Relaxed crystal structures

NbCuAl2 (P4/mmm), relaxed in r2SCAN:
{"group": "P4/mmm", "cell": {"a": 3.961, "c": 3.763}, "sites": [["Nb", "1a", 0, 0, 0], ["Cu", "1c", 0.5, 0.5, 0], ["Al", "2e", 0, 0.5, 0.5]]}

RuCuAl2 (P4/mmm), relaxed in r2SCAN:
{"group": "P4/mmm", "cell": {"a": 4.152, "c": 3.023}, "sites": [["Ru", "1a", 0, 0, 0], ["Cu", "1c", 0.5, 0.5, 0], ["Al", "2e", 0, 0.5, 0.5]]}
